Relaxed structures: I4/mcm Ta5Si3(101) on Fm-3m Rb2Se(111)

2 cells of Ta5Si3(101) on 4 of Rb2Se(111), with [010] along [1-21]; the film is strained by +1.3% and −1.5% in the plane and +0.1% along its normal. The learned potential PET-MAD placed the film on the substrate, for up to three pairs of terminations. DFT then relaxed up to 6 Å on each side of the interface, with the rest of the substrate held and the rest of the film rigid, and the same atoms of each slab alone.

The interface (32 Rb, 16 Se, 36 Si and 60 Ta atoms), relaxed in r2SCAN+rVV10:
144
Lattice="0 9.789 0 -11.3034 0 0 0 0 43.2" pbc="T T F"
Rb -5.654 3.27 6.625
Rb -0.003 3.27 6.625
Rb -8.48 8.164 6.625
Rb -2.828 8.164 6.625
Se -5.654 0.01 7.797
Se -0.003 0.01 7.797
Se -8.48 4.905 7.797
Se -2.828 4.905 7.797
Rb -8.477 1.638 9.004
Rb -2.825 1.638 9.004
Rb -5.651 6.532 9.004
Rb 0.001 6.532 9.004
Rb -5.652 0 11.299
Rb 0 0 11.299
Rb -8.477 4.894 11.299
Rb -2.826 4.894 11.299
Se -8.477 1.632 12.453
Se -2.826 1.632 12.453
Se -5.652 6.526 12.453
Se 0 6.526 12.453
Rb -5.652 3.263 13.607
Rb 0 3.263 13.607
Rb -8.477 8.158 13.607
Rb -2.826 8.158 13.607
Rb -8.477 1.632 15.914
Rb -2.826 1.632 15.914
Rb -5.652 6.526 15.914
Rb 0 6.526 15.914
Se -5.652 3.263 17.067
Se 0 3.263 17.067
Se -8.477 8.158 17.067
Se -2.826 8.158 17.067
Rb -5.652 0 18.221
Rb 0 0 18.221
Rb -8.477 4.894 18.221
Rb -2.826 4.894 18.221
Rb -5.677 3.326 20.523
Rb -8.55 8.269 20.464
Rb -2.704 8.052 20.732
Rb -0.017 3.187 20.843
Rb -3.121 1.522 21.403
Se -8.199 4.949 21.411
Se -6.029 0.167 21.46
Rb -5.56 6.78 21.529
Se -2.712 4.929 21.843
Rb -10.993 6.451 21.79
Se -0.078 9.694 21.778
Rb -8.64 1.871 22.18
Si -7.913 7.477 24.046
Ta -9.904 9.08 24.049
Ta -4.093 4.276 24.064
Ta -7.362 4.917 24.121
Si -4.061 8.939 24.13
Si -9.977 4.182 24.208
Ta -1.59 9.773 24.177
Si -2.21 2.476 24.267
Ta -6.585 9.704 24.261
Ta -1.212 4.833 24.459
Si -6.303 2.564 24.585
Si -0.76 7.421 24.769
Ta -11.106 2.007 25.14
Ta -5.542 6.87 25.06
Ta -4.155 1.422 25.605
Ta -9.789 6.369 25.609
Si -8.845 0.882 25.833
Si -3.324 5.805 26.064
Ta -8.483 3.431 26.285
Ta -5.343 4.188 26.391
Ta -2.805 8.349 26.387
Ta -10.951 9.115 26.406
Si -5.344 9.059 26.441
Si -11.011 4.199 26.489
Ta -7.911 8.353 26.61
Ta -2.297 3.476 26.669
Si -1.784 0.902 26.838
Si -7.454 5.779 26.802
Ta -6.629 1.437 27.209
Ta -0.985 6.342 27.257
Ta -5.309 6.916 27.945
Ta -10.948 2.044 27.957
Si -4.485 2.576 28.305
Si -10.112 7.473 28.303
Ta -3.985 0.045 28.585
Ta -9.627 4.935 28.584
Ta -6.53 4.193 28.687
Si -0.878 4.206 28.736
Si -6.527 9.095 28.708
Ta -0.861 9.08 28.7
Ta -9.075 0.026 28.836
Ta -3.448 4.924 28.856
Si -8.596 2.572 29.096
Si -2.944 7.467 29.096
Ta -2.162 2.043 29.498
Ta -7.814 6.937 29.498
Ta -6.44 1.454 30.193
Ta -0.788 6.349 30.193
Si -0.007 0.923 30.601
Si -5.659 5.818 30.601
Ta -10.81 3.467 30.84
Ta -5.158 8.362 30.84
Ta -7.713 4.2 30.978
Si -2.062 4.196 30.98
Si -7.714 9.09 30.98
Ta -2.061 9.094 30.978
Ta -4.613 3.466 31.113
Ta -10.265 8.361 31.113
Si -4.113 0.921 31.36
Si -9.765 5.816 31.36
Ta -8.978 1.475 31.718
Ta -3.326 6.37 31.718
Ta -1.959 2.05 32.443
Ta -7.611 6.945 32.443
Si -6.839 2.605 32.839
Si -1.188 7.499 32.839
Ta -6.324 0.063 33.052
Ta -0.672 4.957 33.052
Si -3.227 4.233 33.212
Si -8.879 9.127 33.212
Ta -8.899 4.21 33.286
Ta -3.247 9.105 33.286
Ta -0.077 0.048 33.362
Ta -5.729 4.943 33.362
Si -10.925 2.618 33.569
Si -5.273 7.512 33.569
Ta -4.493 2.086 33.991
Ta -10.145 6.981 33.991
Ta -8.754 1.512 34.666
Ta -3.102 6.406 34.666
Si -2.401 0.862 35.199
Ta -1.813 3.443 35.197
Si -8.053 5.757 35.199
Ta -7.464 8.337 35.197
Ta -6.787 3.497 35.464
Ta -1.135 8.391 35.464
Ta -10.173 4.117 35.611
Ta -4.521 9.011 35.611
Si -4.261 4.284 35.727
Si -9.913 9.179 35.727
Si -6.463 0.917 35.846
Si -0.812 5.811 35.846
Ta -0.022 1.458 35.942
Ta -5.673 6.353 35.942
Ta -4.259 1.958 36.623
Ta -9.911 6.853 36.623

The strained slab of I4/mcm Ta5Si3(101) alone (36 Si and 60 Ta atoms), relaxed in r2SCAN+rVV10:
96
Lattice="0 9.789 0 -11.3034 0 0 0 0 25.6" pbc="T T F"
Si -2.21 2.617 6.471
Si -7.862 7.512 6.471
Si -9.922 4.151 6.631
Ta -4.174 4.293 6.599
Si -4.27 9.046 6.631
Ta -9.826 9.188 6.599
Ta -1.719 0.076 6.687
Ta -7.371 4.97 6.687
Ta -6.831 0.031 6.986
Ta -1.179 4.926 6.986
Si -6.308 2.626 7.09
Si -0.656 7.52 7.091
Ta -11.133 1.981 7.491
Ta -5.482 6.875 7.491
Ta -4.122 1.481 8.035
Ta -9.773 6.376 8.035
Si -8.982 0.914 8.604
Si -3.331 5.808 8.603
Ta -8.437 3.462 8.783
Ta -2.786 8.357 8.783
Si -10.983 4.184 8.917
Ta -5.331 4.202 8.9
Ta -10.982 9.096 8.9
Si -5.331 9.078 8.917
Ta -2.265 3.477 9.088
Ta -7.917 8.372 9.088
Si -1.8 0.908 9.304
Si -7.452 5.803 9.304
Ta -6.62 1.448 9.697
Ta -0.968 6.342 9.697
Ta -10.954 2.028 10.42
Ta -5.303 6.922 10.42
Si -4.477 2.573 10.792
Si -10.128 7.468 10.792
Ta -3.985 0.036 11.05
Ta -9.637 4.93 11.05
Ta -6.528 4.195 11.177
Si -0.881 4.204 11.19
Si -6.532 9.098 11.19
Ta -0.876 9.089 11.177
Ta -9.093 0.024 11.322
Ta -3.441 4.919 11.322
Si -8.602 2.573 11.573
Si -2.95 7.468 11.573
Ta -2.168 2.044 11.975
Ta -7.82 6.938 11.975
Ta -6.446 1.456 12.669
Ta -0.794 6.35 12.669
Si -0.013 0.924 13.077
Si -5.665 5.819 13.077
Ta -10.816 3.468 13.316
Ta -5.164 8.363 13.316
Ta -7.719 4.201 13.455
Si -2.068 4.197 13.456
Si -7.72 9.091 13.456
Ta -2.067 9.095 13.455
Ta -4.619 3.467 13.589
Ta -10.271 8.362 13.589
Si -4.119 0.922 13.836
Si -9.771 5.817 13.836
Ta -8.984 1.476 14.194
Ta -3.332 6.371 14.194
Ta -1.965 2.051 14.92
Ta -7.617 6.946 14.92
Si -6.845 2.606 15.315
Si -1.194 7.5 15.315
Ta -6.329 0.064 15.529
Ta -0.678 4.958 15.529
Si -3.233 4.234 15.688
Si -8.885 9.129 15.688
Ta -0.083 0.049 15.838
Ta -8.905 4.211 15.763
Ta -5.735 4.944 15.838
Ta -3.253 9.106 15.763
Si -10.931 2.619 16.046
Si -5.279 7.513 16.046
Ta -4.499 2.087 16.467
Ta -10.151 6.982 16.467
Ta -8.76 1.512 17.142
Ta -3.108 6.407 17.142
Si -2.407 0.863 17.675
Ta -1.818 3.444 17.674
Si -8.059 5.758 17.675
Ta -7.47 8.338 17.674
Ta -6.793 3.498 17.94
Ta -1.141 8.392 17.94
Ta -10.179 4.118 18.087
Ta -4.527 9.012 18.087
Si -4.267 4.285 18.203
Si -9.919 9.18 18.203
Si -6.469 0.918 18.322
Si -0.818 5.812 18.322
Ta -0.027 1.459 18.419
Ta -5.679 6.354 18.419
Ta -4.265 1.959 19.1
Ta -9.917 6.854 19.1

The interface (32 Rb, 16 Se, 36 Si and 60 Ta atoms), relaxed in r2SCAN+rVV10:
144
Lattice="0 9.789 0 -11.3034 0 0 0 0 44.8" pbc="T T F"
Rb -5.654 3.27 6.994
Rb -0.003 3.27 6.994
Rb -8.48 8.164 6.994
Rb -2.828 8.164 6.994
Se -5.654 0.01 8.166
Se -0.003 0.01 8.166
Se -8.48 4.905 8.166
Se -2.828 4.905 8.166
Rb -8.477 1.638 9.373
Rb -2.825 1.638 9.373
Rb -5.651 6.532 9.373
Rb 0.001 6.532 9.373
Rb -5.652 0 11.668
Rb 0 0 11.668
Rb -8.477 4.894 11.668
Rb -2.826 4.894 11.668
Se -8.477 1.632 12.822
Se -2.826 1.632 12.822
Se -5.652 6.526 12.822
Se 0 6.526 12.822
Rb -5.652 3.263 13.975
Rb 0 3.263 13.975
Rb -8.477 8.158 13.975
Rb -2.826 8.158 13.975
Rb -8.477 1.632 16.283
Rb -2.826 1.632 16.283
Rb -5.652 6.526 16.283
Rb 0 6.526 16.283
Se -5.652 3.263 17.436
Se 0 3.263 17.436
Se -8.477 8.158 17.436
Se -2.826 8.158 17.436
Rb -5.652 0 18.59
Rb 0 0 18.59
Rb -8.477 4.894 18.59
Rb -2.826 4.894 18.59
Rb -2.96 8.298 20.878
Rb -11.276 3.06 21.046
Rb -5.496 3.172 21.007
Se -2.599 4.966 21.593
Se -0.514 9.697 22.548
Se -7.888 4.758 22.626
Se -5.656 0.145 22.926
Rb -8.431 8.052 22.948
Rb -0.045 6.238 22.954
Rb -4.822 6.666 23.126
Rb -3.043 2.322 23.342
Rb -8.846 1.605 23.451
Ta -7.077 4.569 25.099
Ta -1.111 9.488 25.085
Ta -5.55 0.134 25.568
Ta -11.14 5.072 26.15
Si -6.852 2.301 26.219
Si -4.852 5.531 26.161
Si -1.246 7.204 26.19
Si -10.397 0.649 26.252
Ta -0.946 2.39 26.297
Ta -6.668 7.334 26.264
Ta -10.005 7.893 26.446
Ta -4.386 3.007 26.457
Si -3.142 0.717 26.609
Ta -3.754 7.931 26.625
Ta -9.353 3.031 26.702
Si -8.726 5.646 26.735
Ta -8.035 0.164 27.201
Ta -2.464 5.059 27.213
Ta -6.714 4.442 27.941
Ta -1.087 9.353 27.93
Si -5.875 8.877 28.224
Si -0.367 3.935 28.411
Ta -5.466 1.632 28.535
Ta -2.345 2.316 28.573
Ta -11.16 6.532 28.564
Ta -7.926 7.278 28.601
Si -7.969 2.3 28.697
Si -2.354 7.218 28.668
Ta -4.906 6.523 28.826
Ta -10.542 1.611 28.859
Si -10.02 8.855 29.036
Si -4.369 3.961 29.053
Ta -9.247 4.5 29.373
Ta -3.592 9.395 29.425
Ta -7.892 0.189 30.183
Ta -2.246 5.091 30.18
Si -1.441 0.75 30.519
Si -7.106 5.638 30.531
Ta -6.588 3.096 30.79
Ta -0.936 7.991 30.79
Si -9.143 2.368 30.926
Ta -3.492 2.364 30.926
Ta -9.143 7.259 30.926
Si -3.492 7.262 30.926
Ta -0.395 3.096 31.06
Ta -6.047 7.99 31.06
Si -5.545 0.745 31.308
Si -11.197 5.639 31.308
Ta -10.415 0.215 31.71
Ta -4.763 5.11 31.71
Ta -9.041 4.521 32.405
Ta -3.389 9.416 32.405
Si -2.609 3.99 32.813
Si -8.26 8.885 32.813
Ta -7.759 1.64 33.052
Ta -2.107 6.534 33.052
Si -10.327 2.364 33.171
Ta -4.681 2.387 33.189
Ta -10.333 7.282 33.189
Si -4.675 7.258 33.171
Ta -1.567 1.633 33.315
Ta -7.219 6.528 33.315
Si -6.729 3.991 33.588
Si -1.077 8.885 33.588
Ta -0.258 4.548 33.947
Ta -5.91 9.443 33.947
Ta -10.226 0.228 34.674
Ta -4.574 5.123 34.674
Si -3.731 0.784 35.029
Si -9.383 5.678 35.029
Ta -8.94 3.125 35.236
Ta -3.288 8.02 35.236
Si -0.209 2.385 35.428
Si -5.861 7.279 35.428
Ta -5.847 2.378 35.484
Ta -0.195 7.272 35.484
Ta -2.728 3.139 35.551
Ta -8.38 8.034 35.551
Si -7.874 0.783 35.772
Si -2.222 5.677 35.772
Ta -1.426 0.179 36.323
Ta -7.077 5.073 36.323
Ta -0.065 4.611 36.875
Ta -5.717 9.505 36.875
Ta -9.978 1.599 37.341
Ta -4.326 6.494 37.341
Si -4.9 3.947 37.397
Si -10.552 8.842 37.397
Ta -3.771 1.611 37.623
Ta -9.422 6.505 37.623
Si -1.243 2.397 37.717
Si -6.895 7.292 37.717
Ta -7.032 2.287 37.758
Ta -1.38 7.182 37.758
Si -8.998 3.943 37.887
Si -3.347 8.838 37.887

The strained slab of I4/mcm Ta5Si3(101) alone (36 Si and 60 Ta atoms), relaxed in r2SCAN+rVV10:
96
Lattice="0 9.789 0 -11.3034 0 0 0 0 25.92" pbc="T T F"
Ta -6.972 4.556 6.646
Ta -1.322 9.451 6.646
Ta -5.564 0.118 7.328
Ta -11.215 5.012 7.329
Si -10.418 0.639 7.447
Si -4.766 5.534 7.447
Si -6.921 2.245 7.578
Ta -1.006 2.389 7.648
Si -1.27 7.14 7.578
Ta -6.657 7.283 7.648
Ta -4.382 2.97 7.777
Ta -10.033 7.865 7.777
Si -3.179 0.686 8.121
Ta -9.415 2.986 8.056
Si -8.83 5.581 8.12
Ta -3.763 7.881 8.056
Ta -8.107 0.108 8.602
Ta -2.456 5.002 8.602
Ta -6.739 4.411 9.285
Ta -1.088 9.305 9.286
Si -0.311 3.891 9.714
Si -5.962 8.785 9.713
Ta -5.495 1.569 9.891
Ta -11.147 6.464 9.891
Ta -2.322 2.296 9.97
Ta -7.974 7.19 9.97
Si -7.993 2.263 10.062
Si -2.341 7.157 10.062
Ta -10.548 1.558 10.223
Ta -4.896 6.452 10.223
Si -4.383 3.897 10.412
Si -10.035 8.791 10.412
Ta -9.258 4.44 10.808
Ta -3.606 9.335 10.808
Ta -7.903 0.131 11.558
Ta -2.252 5.026 11.558
Si -1.46 0.692 11.911
Si -7.112 5.586 11.911
Ta -6.601 3.039 12.166
Ta -0.95 7.933 12.166
Si -9.157 2.31 12.302
Ta -3.505 2.307 12.302
Ta -9.157 7.201 12.302
Si -3.505 7.205 12.302
Ta -0.408 3.038 12.436
Ta -6.06 7.933 12.436
Si -5.559 0.687 12.684
Si -11.21 5.582 12.684
Ta -10.428 0.158 13.086
Ta -4.777 5.052 13.086
Ta -9.054 4.464 13.781
Ta -3.403 9.358 13.781
Si -2.622 3.933 14.189
Si -8.274 8.827 14.189
Ta -7.772 1.582 14.428
Ta -2.121 6.477 14.428
Si -10.34 2.306 14.547
Si -4.688 7.201 14.547
Ta -4.694 2.33 14.565
Ta -10.346 7.224 14.565
Ta -1.581 1.576 14.691
Ta -7.232 6.47 14.691
Si -6.742 3.933 14.964
Si -1.091 8.828 14.964
Ta -0.272 4.491 15.323
Ta -5.923 9.385 15.323
Ta -10.239 0.171 16.05
Ta -4.587 5.065 16.05
Si -3.745 0.726 16.405
Si -9.396 5.62 16.405
Ta -8.953 3.068 16.611
Ta -3.301 7.962 16.611
Si -0.222 2.327 16.804
Si -5.874 7.222 16.804
Ta -5.86 2.32 16.86
Ta -2.741 3.082 16.927
Ta -0.209 7.215 16.86
Ta -8.393 7.976 16.927
Si -7.887 0.725 17.148
Si -2.235 5.619 17.148
Ta -1.439 0.121 17.699
Ta -7.09 5.016 17.699
Ta -0.078 4.553 18.251
Ta -5.73 9.447 18.251
Ta -9.991 1.542 18.717
Ta -4.34 6.436 18.717
Si -4.914 3.89 18.773
Si -10.565 8.784 18.773
Ta -3.784 1.553 18.999
Ta -9.436 6.448 18.999
Ta -7.045 2.23 19.134
Si -1.257 2.34 19.093
Ta -1.393 7.124 19.134
Si -6.908 7.234 19.093
Si -9.012 3.886 19.263
Si -3.36 8.78 19.263

The interface (32 Rb, 16 Se, 36 Si and 60 Ta atoms), relaxed in r2SCAN+rVV10:
144
Lattice="0 9.789 0 -11.3034 0 0 0 0 44.8" pbc="T T F"
Rb -5.654 3.27 6.775
Rb -0.003 3.27 6.775
Rb -8.48 8.164 6.775
Rb -2.828 8.164 6.775
Se -5.654 0.01 7.947
Se -0.003 0.01 7.947
Se -8.48 4.905 7.947
Se -2.828 4.905 7.947
Rb -8.477 1.638 9.154
Rb -2.825 1.638 9.154
Rb -5.651 6.532 9.154
Rb 0.001 6.532 9.154
Rb -5.652 0 11.449
Rb 0 0 11.449
Rb -8.477 4.894 11.449
Rb -2.826 4.894 11.449
Se -8.477 1.632 12.603
Se -2.826 1.632 12.603
Se -5.652 6.526 12.603
Se 0 6.526 12.603
Rb -5.652 3.263 13.757
Rb 0 3.263 13.757
Rb -8.477 8.158 13.757
Rb -2.826 8.158 13.757
Rb -8.477 1.632 16.064
Rb -2.826 1.632 16.064
Rb -5.652 6.526 16.064
Rb 0 6.526 16.064
Se -5.652 3.263 17.218
Se 0 3.263 17.218
Se -8.477 8.158 17.218
Se -2.826 8.158 17.218
Rb -5.652 0 18.371
Rb 0 0 18.371
Rb -8.477 4.894 18.371
Rb -2.826 4.894 18.371
Rb -2.928 8.211 20.622
Rb -8.26 7.89 20.783
Rb -5.773 3.487 20.921
Se -5.881 0.105 21.554
Se -2.757 4.9 21.668
Rb -0.009 3.005 22.826
Se -0.804 9.597 23.031
Rb -3.618 1.852 23.135
Rb -0.245 6.384 23.28
Rb -4.655 7.225 23.43
Se -7.869 5.92 23.641
Rb -8.454 0.257 23.75
Ta -1.087 9.565 25.612
Ta -6.862 4.701 25.699
Si -8.105 2.514 26.236
Si -0.41 4.195 26.216
Ta -7.858 7.232 26.179
Si -6.051 9.065 26.208
Ta -2.22 2.353 26.272
Si -2.437 7.433 26.256
Ta -5.557 1.855 26.411
Ta -11.23 6.778 26.49
Ta -10.669 1.841 26.683
Si -4.463 4.151 26.657
Ta -5.01 6.71 26.735
Si -10.12 9.07 26.767
Ta -3.641 9.591 27.143
Ta -9.305 4.683 27.217
Ta -7.957 0.369 27.771
Ta -2.331 5.272 27.754
Si -1.476 0.878 28.264
Si -7.137 5.796 28.261
Ta -3.513 2.518 28.525
Ta -6.656 3.249 28.49
Ta -9.181 7.395 28.525
Ta -1.004 8.143 28.527
Si -9.158 2.538 28.649
Si -3.509 7.452 28.654
Ta -0.459 3.242 28.806
Ta -6.11 8.154 28.814
Si -5.603 0.923 29.015
Si -11.276 5.81 29.056
Ta -10.438 0.386 29.419
Ta -4.793 5.28 29.412
Ta -9.103 4.681 30.135
Ta -3.456 9.585 30.129
Si -8.278 9.015 30.449
Si -2.635 4.124 30.461
Ta -7.798 1.762 30.765
Ta -2.152 6.655 30.764
Si -10.345 2.508 30.897
Ta -4.675 2.518 30.875
Ta -10.317 7.421 30.88
Si -4.693 7.404 30.892
Ta -1.607 1.782 31.025
Ta -7.259 6.676 31.025
Si -6.757 4.133 31.274
Si -1.106 9.027 31.274
Ta -0.324 4.662 31.676
Ta -5.975 9.557 31.676
Ta -10.253 0.356 32.37
Ta -4.601 5.25 32.37
Si -3.821 0.887 32.778
Si -9.472 5.782 32.778
Ta -8.971 3.238 33.017
Ta -3.319 8.132 33.017
Ta -5.874 2.505 33.156
Si -0.223 2.509 33.157
Si -5.875 7.404 33.157
Ta -0.223 7.4 33.156
Ta -2.774 3.239 33.291
Ta -8.426 8.133 33.291
Si -7.926 0.89 33.569
Si -2.274 5.784 33.569
Ta -1.473 0.327 33.899
Ta -7.125 5.221 33.899
Ta -0.121 4.645 34.64
Ta -5.773 9.54 34.64
Si -4.96 4.091 35.002
Si -10.611 8.986 35.002
Ta -10.112 1.735 35.197
Ta -4.461 6.629 35.197
Si -1.391 2.478 35.375
Si -7.043 7.372 35.375
Ta -3.885 1.742 35.531
Ta -7.031 2.478 35.502
Ta -9.537 6.637 35.531
Ta -1.379 7.372 35.502
Si -9.06 4.082 35.733
Si -3.408 8.977 35.733
Ta -2.641 4.632 36.266
Ta -8.293 9.527 36.266
Ta -1.237 0.326 36.844
Ta -6.889 5.22 36.844
Ta -11.197 3.224 37.319
Ta -5.545 8.118 37.319
Si -6.288 0.862 37.545
Si -0.636 5.757 37.545
Ta -5.002 3.145 37.599
Ta -10.654 8.04 37.599
Si -2.426 2.535 37.813
Ta -8.322 2.681 37.794
Si -8.078 7.429 37.813
Ta -2.67 7.576 37.794
Si -10.162 0.861 37.851
Si -4.511 5.755 37.851
Ta -3.803 0.413 38.071
Ta -9.455 5.308 38.071

The strained slab of I4/mcm Ta5Si3(101) alone (36 Si and 60 Ta atoms), relaxed in r2SCAN+rVV10:
96
Lattice="0 9.789 0 -11.3034 0 0 0 0 25.6" pbc="T T F"
Ta -6.775 4.681 6.707
Ta -1.123 9.576 6.707
Ta -2.213 2.366 7.032
Si -8.099 2.517 6.972
Si -0.398 4.201 6.973
Ta -7.865 7.261 7.032
Si -2.447 7.412 6.972
Si -6.05 9.095 6.973
Ta -5.541 1.886 7.189
Ta -11.193 6.78 7.189
Ta -10.665 1.865 7.44
Ta -5.013 6.76 7.44
Si -4.374 4.181 7.451
Si -10.025 9.075 7.451
Ta -9.306 4.701 7.96
Ta -3.655 9.596 7.96
Ta -7.932 0.406 8.516
Ta -2.28 5.301 8.516
Si -1.509 0.926 9.089
Si -7.161 5.82 9.089
Ta -3.525 2.535 9.301
Ta -6.668 3.267 9.265
Ta -9.177 7.43 9.301
Ta -1.017 8.161 9.265
Si -9.162 2.546 9.415
Si -3.51 7.441 9.415
Ta -0.445 3.265 9.587
Ta -6.097 8.159 9.587
Si -5.604 0.931 9.795
Si -11.255 5.825 9.795
Ta -10.433 0.39 10.159
Ta -4.782 5.284 10.16
Ta -9.104 4.69 10.91
Ta -3.453 9.584 10.91
Si -2.634 4.136 11.239
Si -8.286 9.031 11.239
Ta -7.8 1.77 11.537
Ta -2.148 6.665 11.537
Ta -4.667 2.527 11.65
Ta -10.319 7.422 11.65
Si -10.34 2.507 11.66
Si -4.688 7.402 11.66
Ta -1.605 1.787 11.792
Ta -7.257 6.682 11.792
Si -6.755 4.138 12.041
Si -1.103 9.033 12.041
Ta -0.322 4.668 12.443
Ta -5.973 9.562 12.443
Ta -10.251 0.362 13.138
Ta -4.599 5.256 13.138
Si -3.818 0.893 13.545
Si -9.47 5.787 13.545
Ta -8.969 3.243 13.785
Ta -3.317 8.138 13.785
Ta -5.872 2.511 13.923
Si -0.221 2.515 13.924
Si -5.873 7.409 13.924
Ta -0.221 7.406 13.923
Ta -2.772 3.244 14.058
Ta -8.424 8.139 14.058
Si -7.923 0.895 14.336
Si -2.272 5.79 14.336
Ta -1.471 0.333 14.666
Ta -7.122 5.227 14.666
Ta -0.119 4.651 15.407
Ta -5.771 9.546 15.407
Si -4.958 4.097 15.769
Si -10.609 8.991 15.769
Ta -10.11 1.74 15.964
Ta -4.458 6.635 15.964
Si -1.389 2.483 16.142
Si -7.041 7.378 16.142
Ta -3.883 1.748 16.298
Ta -7.028 2.483 16.269
Ta -9.534 6.642 16.298
Ta -1.377 7.378 16.269
Si -9.058 4.088 16.5
Si -3.406 8.982 16.5
Ta -2.639 4.638 17.033
Ta -8.291 9.533 17.033
Ta -1.235 0.332 17.611
Ta -6.887 5.226 17.611
Ta -11.195 3.229 18.086
Ta -5.543 8.124 18.086
Si -6.286 0.868 18.312
Si -0.634 5.762 18.312
Ta -5 3.151 18.366
Ta -10.652 8.046 18.366
Si -10.16 0.867 18.618
Si -2.424 2.541 18.58
Ta -8.319 2.687 18.561
Si -4.509 5.761 18.618
Si -8.075 7.435 18.58
Ta -2.668 7.582 18.561
Ta -3.801 0.419 18.838
Ta -9.453 5.314 18.838
